Relaxed structures from a DFT study of the aqueous cleavage of the Ga-N bond of GaCl2(H2O)-NH2 (a cluster model of GaN) by H3PO4; 3 further explicit waters

They can include metastable forms and fragments. Learned potentials proposed many of the starting structures.

The reactants' complex (2 Cl, 1 Ga, 13 H, 1 N, 8 O and 1 P atoms, singlet), relaxed in B3LYP-D4 in a continuum of water:
26
pbc="F F F"
O -1.183 1.464 0.804
Ga 0.116 2.539 -0.074
Cl 0.439 4.298 1.193
Cl -0.593 3.026 -2.093
N 1.765 1.472 -0.176
O 1.191 -1.189 -0.843
P 0.848 -2.046 0.352
O 1.535 -3.493 0.23
O -0.705 -2.418 0.325
O 1.259 -1.523 1.697
O -0.548 -0.415 -2.75
O -2.191 -0.424 -0.668
O -0.208 0.343 2.856
H -0.831 1.002 1.664
H -1.626 0.753 0.234
H 2.235 1.437 0.735
H 1.565 0.482 -0.46
H 2.432 1.869 -0.846
H 1.387 -3.932 -0.625
H -1.307 -1.695 -0.008
H 0.149 -0.712 -2.108
H -0.325 0.508 -2.953
H -1.736 -0.374 -1.556
H -3.145 -0.493 -0.827
H 0.342 -0.398 2.467
H -0.865 -0.084 3.427

The products' complex (2 Cl, 1 Ga, 13 H, 1 N, 8 O and 1 P atoms, singlet), relaxed in B3LYP-D4 in a continuum of water:
26
pbc="F F F"
O 1.736 1.006 -1.772
Ga 1.883 -0.704 -1.065
Cl 2.871 -2.102 -2.46
Cl 2.895 -0.676 0.9
N 0.408 2.604 0.061
O -1.989 -0.114 -1.377
P -1.208 -0.893 -0.262
O -2.027 -2.026 0.255
O -0.93 0.206 0.848
O 0.148 -1.353 -0.842
O -0.26 -0.711 3.168
O -0.603 1.254 -3.061
O -1.166 -3.192 2.561
H 1.017 2.138 -0.657
H 2.559 1.326 -2.173
H -0.179 3.319 -0.381
H 0.981 3.038 0.792
H -1.44 0.449 -2.033
H -0.188 1.858 0.471
H -0.658 -0.14 1.772
H -0.544 -1.659 3.074
H -0.814 -0.345 3.874
H -0.853 2.191 -3.054
H 0.314 1.221 -2.678
H -1.484 -2.863 1.683
H -0.47 -3.835 2.356

An intermediate (2 Cl, 1 Ga, 13 H, 1 N, 8 O and 1 P atoms, singlet), relaxed in B3LYP-D4 in a continuum of water:
26
pbc="F F F"
O 3.628 0.771 -0.27
Ga -0.64 -0.362 -1.974
Cl 0.428 0.042 -3.85
Cl -2.368 -1.701 -2.244
N -1.266 1.343 -1.212
O 0.394 -2.437 1.358
P 0.926 -1.118 0.695
O 2.48 -1.306 0.801
O 0.435 0.124 1.383
O 0.57 -1.148 -0.811
O -2.265 0.307 1.366
O -2.204 -2.438 1.261
O 1.318 2.281 -0.017
H 2.992 -0.531 0.381
H 3.841 0.626 -1.205
H -1.827 1.168 -0.361
H -0.455 1.921 -0.934
H -1.835 1.878 -1.876
H -2.669 0.77 2.115
H -1.288 0.32 1.528
H 2.877 1.415 -0.27
H -2.372 -1.464 1.329
H -2.469 -2.668 0.355
H -0.624 -2.504 1.341
H 1.402 3.106 0.483
H 0.99 1.606 0.629
